Relaxed surfaces of W7Si4Re (P4mm)

Miller indices refer to the conventional cell with roughly a = 3.2 Å, c = 17.3 Å. A slab's termination, or an adsorbate's site, needn't be the most stable one. Unless it was free, the lattice is the bulk crystal's, which may come from another functional.

A (001) slab (1 Re, 4 Si and 7 W atoms), relaxed in r2SCAN with the first 6 atoms held:
12
Lattice="3.1759 0 0 0 3.1759 0 0 0 30.6795" pbc="T T F"
Si 1.588 1.588 6.189
W 0 0 7.486
Si 1.588 1.588 8.73
Si 0 0 10.079
Re 1.588 1.588 11.26
W 0 0 12.956
W 1.588 1.588 14.464
W 0 0 16.067
W 1.588 1.588 17.61
W 0 0 19.198
W 1.588 1.588 20.773
Si 0 0 21.95

A (001) slab with H2O added as an adsorbate (2 H, 1 O, 4 Re, 16 Si and 28 W atoms), relaxed in r2SCAN with the first 24 atoms held:
51
Lattice="6.3518 0 0 0 6.3518 0 0 0 30.6795" pbc="T T F"
Si 0 0 6.22
Si 3.176 0 6.22
Si 0 3.176 6.22
Si 3.176 3.176 6.22
W 1.588 1.588 7.397
W 4.764 1.588 7.397
W 1.588 4.764 7.397
W 4.764 4.764 7.397
W 0 0 8.974
W 3.176 0 8.974
W 0 3.176 8.974
W 3.176 3.176 8.974
W 1.588 1.588 10.555
W 4.764 1.588 10.555
W 1.588 4.764 10.555
W 4.764 4.764 10.555
W 0 0 12.116
W 3.176 0 12.116
W 0 3.176 12.116
W 3.176 3.176 12.116
W 1.588 1.588 13.712
W 4.764 1.588 13.712
W 1.588 4.764 13.712
W 4.764 4.764 13.712
W 6.35 0 15.227
W 3.176 3.177 15.227
W 6.351 3.177 15.226
W 3.177 6.351 15.228
Re 1.586 1.59 16.899
Re 4.765 1.59 16.907
Re 1.586 4.763 16.907
Re 4.765 4.763 16.913
Si 6.351 0.002 18.113
Si 0.001 3.175 18.113
Si 3.174 3.177 18.113
Si 3.177 6.351 18.111
Si 1.59 1.586 19.398
Si 4.772 4.756 19.432
Si 4.76 1.591 19.486
Si 1.585 4.768 19.486
W 0.006 0.015 20.7
W 3.176 0 20.679
W 0.011 3.165 20.707
W 3.161 3.17 20.7
Si 1.591 1.585 21.881
Si 4.774 4.754 21.898
Si 4.763 1.614 22.149
Si 1.561 4.764 22.15
O 1.846 1.335 23.77
H 1.71 0.36 23.864
H 2.821 1.474 23.863

A (001) slab with H2O added as an adsorbate (2 H, 1 O, 4 Re, 16 Si and 28 W atoms), relaxed in r2SCAN with the first 24 atoms held:
51
Lattice="6.3518 0 0 0 6.3518 0 0 0 30.6795" pbc="T T F"
Si 1.588 1.588 6.189
Si 4.764 1.588 6.189
Si 1.588 4.764 6.189
Si 4.764 4.764 6.189
W 0 0 7.486
W 3.176 0 7.486
W 0 3.176 7.486
W 3.176 3.176 7.486
Si 1.588 1.588 8.73
Si 4.764 1.588 8.73
Si 1.588 4.764 8.73
Si 4.764 4.764 8.73
Si 0 0 10.079
Si 3.176 0 10.079
Si 0 3.176 10.079
Si 3.176 3.176 10.079
Re 1.588 1.588 11.26
Re 4.764 1.588 11.26
Re 1.588 4.764 11.26
Re 4.764 4.764 11.26
W 0 0 12.956
W 3.176 0 12.956
W 0 3.176 12.956
W 3.176 3.176 12.956
W 1.587 1.587 14.465
W 4.764 1.587 14.465
W 1.588 4.764 14.464
W 4.764 4.764 14.465
W 0 -0.001 16.057
W 0 3.175 16.071
W 3.176 3.175 16.061
W 3.177 6.351 16.071
W 1.591 1.59 17.613
W 4.762 1.59 17.613
W 1.59 4.762 17.611
W 4.761 4.76 17.613
W 0 0 19.159
W 0.002 3.178 19.221
W 3.177 3.174 19.196
W 3.173 6.349 19.221
W 1.581 1.578 20.775
W 4.77 1.58 20.763
W 1.588 4.763 20.764
W 4.773 4.769 20.775
Si 6.344 0.007 21.903
Si 3.179 0.001 22.018
Si 3.183 3.167 21.967
Si 6.349 3.172 22.017
O 0.217 6.117 23.919
H 0.068 5.154 23.994
H 1.184 6.231 24.002

A (001) slab with NH3 added as an adsorbate (3 H, 1 N, 4 Re, 16 Si and 28 W atoms), relaxed in r2SCAN with the first 24 atoms held:
52
Lattice="6.3518 0 0 0 6.3518 0 0 0 30.6795" pbc="T T F"
Si 0 0 6.22
Si 3.176 0 6.22
Si 0 3.176 6.22
Si 3.176 3.176 6.22
W 1.588 1.588 7.397
W 4.764 1.588 7.397
W 1.588 4.764 7.397
W 4.764 4.764 7.397
W 0 0 8.974
W 3.176 0 8.974
W 0 3.176 8.974
W 3.176 3.176 8.974
W 1.588 1.588 10.555
W 4.764 1.588 10.555
W 1.588 4.764 10.555
W 4.764 4.764 10.555
W 0 0 12.116
W 3.176 0 12.116
W 0 3.176 12.116
W 3.176 3.176 12.116
W 1.588 1.588 13.712
W 4.764 1.588 13.712
W 1.588 4.764 13.712
W 4.764 4.764 13.712
W 3.177 3.177 15.228
W 6.351 3.177 15.228
W 3.177 6.351 15.228
W 6.351 6.351 15.228
Re 1.589 1.588 16.898
Re 4.764 1.588 16.906
Re 1.588 4.764 16.906
Re 4.763 4.764 16.913
Si 0.001 0.001 18.113
Si 3.176 0 18.114
Si 0.001 3.174 18.113
Si 3.176 3.176 18.114
Si 1.59 1.588 19.4
Si 4.768 4.764 19.436
Si 4.761 1.588 19.488
Si 1.587 4.763 19.488
W 0.009 0.011 20.696
W 3.167 0.006 20.697
W 0.008 3.165 20.696
W 3.167 3.17 20.697
Si 1.592 1.589 21.894
Si 4.771 4.765 21.907
Si 4.765 1.585 22.156
Si 1.572 4.765 22.153
N 1.659 1.599 23.829
H 2.647 1.544 24.091
H 1.154 0.797 24.196
H 1.259 2.472 24.171

A (001) slab with NH3 added as an adsorbate (3 H, 1 N, 4 Re, 16 Si and 28 W atoms), relaxed in r2SCAN with the first 24 atoms held:
52
Lattice="6.3518 0 0 0 6.3518 0 0 0 30.6795" pbc="T T F"
Si 1.588 1.588 6.189
Si 4.764 1.588 6.189
Si 1.588 4.764 6.189
Si 4.764 4.764 6.189
W 0 0 7.486
W 3.176 0 7.486
W 0 3.176 7.486
W 3.176 3.176 7.486
Si 1.588 1.588 8.73
Si 4.764 1.588 8.73
Si 1.588 4.764 8.73
Si 4.764 4.764 8.73
Si 0 0 10.079
Si 3.176 0 10.079
Si 0 3.176 10.079
Si 3.176 3.176 10.079
Re 1.588 1.588 11.26
Re 4.764 1.588 11.26
Re 1.588 4.764 11.26
Re 4.764 4.764 11.26
W 0 0 12.956
W 3.176 0 12.956
W 0 3.176 12.956
W 3.176 3.176 12.956
W 1.588 1.587 14.466
W 4.763 1.587 14.466
W 1.589 4.764 14.466
W 4.763 4.764 14.466
W 0 0 16.072
W 3.176 0 16.057
W 0 3.176 16.062
W 3.176 3.176 16.072
W 1.586 1.59 17.614
W 4.766 1.59 17.614
W 1.586 4.761 17.614
W 4.766 4.761 17.614
W 0 0 19.226
W 3.176 0 19.161
W 0 3.176 19.199
W 3.177 3.175 19.226
W 1.593 1.583 20.768
W 4.759 1.582 20.767
W 1.593 4.768 20.767
W 4.759 4.769 20.766
Si 3.173 0 21.918
Si 0 3.176 21.979
Si 3.178 3.176 22.033
Si 0 6.351 22.035
N 3.154 0.009 23.884
H 3.533 0.896 24.209
H 3.713 5.586 24.229
H 2.188 6.262 24.19
